Relaxed structures: Cm ScAl3N4(010) [wurtzite (11-20)] on R-3m Al4C3(0001)

1 cell of ScAl3N4(010) on 6 of Al4C3(0001), with [001] along [10-10]; the film is strained by +3.2% and −1.2% in the plane and −0.5% along its normal. The learned potential PET-MAD placed the film on the substrate, for up to three pairs of terminations. DFT then relaxed up to 6 Å on each side of the interface, with the rest of the substrate held and the rest of the film rigid, and the same atoms of each slab alone.

The strained slab of Cm ScAl3N4(010) [wurtzite (11-20)] alone (36 Al, 48 N and 12 Sc atoms), relaxed in r2SCAN+rVV10:
96
Lattice="0 5.7685 0 -9.9913 0 0 0 0 32" pbc="T T F"
Sc -5.07 2.958 7.045
N -0.689 4.809 7.12
N -3.146 3.038 7.43
N -8.055 3.113 7.42
N -5.547 4.884 7.4
Al -9.858 3.261 7.503
Al -2.437 4.679 7.541
Al -7.316 4.756 7.661
Sc -0.092 0.188 8.692
N -5.611 1.895 8.715
Al -4.94 0.148 8.825
Al -7.475 2.022 8.846
N -8 0.17 8.906
N -2.978 0.167 8.863
Al -2.478 2.085 8.861
N -0.567 2.205 8.856
Sc -5.049 3.055 10.327
Al -9.932 3.088 10.45
N -0.591 4.843 10.364
N -2.967 3.044 10.47
N -7.956 3.082 10.456
Al -2.475 4.919 10.469
Al -7.415 5.012 10.508
N -5.51 5.097 10.465
Al -4.923 0.218 12.022
N -2.952 0.208 12.024
Sc -0.051 0.18 11.99
N -5.574 1.973 11.986
Al -7.456 2.072 12.034
Al -2.412 2.13 12.033
N -0.503 2.217 12.028
N -7.957 0.193 12.053
Al -9.928 3.107 13.611
N -7.959 3.103 13.61
Sc -5.018 3.067 13.611
N -2.931 3.064 13.611
N -0.605 4.848 13.611
Al -7.39 5.019 13.61
Al -2.475 4.957 13.611
N -5.478 5.1 13.611
N -7.927 0.18 15.203
Al -4.933 0.222 15.203
N -2.963 0.218 15.203
Sc -0.022 0.183 15.203
N -5.6 1.964 15.203
Al -7.471 2.073 15.203
Al -2.394 2.135 15.203
N -0.482 2.216 15.203
Al -9.928 3.107 16.795
N -7.959 3.103 16.795
Sc -5.018 3.067 16.796
N -2.931 3.064 16.795
N -0.605 4.848 16.796
Al -7.39 5.019 16.795
Al -2.475 4.957 16.795
N -5.478 5.1 16.796
N -7.927 0.18 18.387
Al -4.933 0.222 18.388
N -2.963 0.218 18.387
Sc -0.022 0.183 18.388
N -5.6 1.964 18.388
Al -7.471 2.073 18.387
Al -2.394 2.135 18.387
N -0.482 2.216 18.388
Al -9.928 3.107 19.98
N -7.959 3.103 19.979
Sc -5.018 3.067 19.98
N -2.931 3.064 19.98
N -0.605 4.848 19.98
Al -7.39 5.019 19.979
Al -2.475 4.957 19.98
N -5.478 5.1 19.98
N -7.946 0.167 21.535
Al -7.467 2.052 21.528
Al -2.406 2.122 21.512
Al -4.941 0.215 21.553
N -2.963 0.202 21.555
Sc -0.036 0.161 21.627
N -5.583 1.974 21.62
N -0.496 2.207 21.55
N -7.963 3.06 23.145
N -2.985 3.067 23.105
Al -9.93 3.042 23.184
Al -2.468 4.922 23.154
Al -7.467 4.981 23.155
N -5.551 5.106 23.153
Sc -5.075 3.078 23.294
N -0.599 4.803 23.27
Al -2.31 1.899 24.363
Al -4.845 0.398 24.489
Al -7.418 1.802 24.466
N -8.13 0.161 24.59
N -3.036 0.244 24.589
N -0.543 2.044 24.637
Sc -0.079 0.109 24.946
N -5.668 1.943 24.864
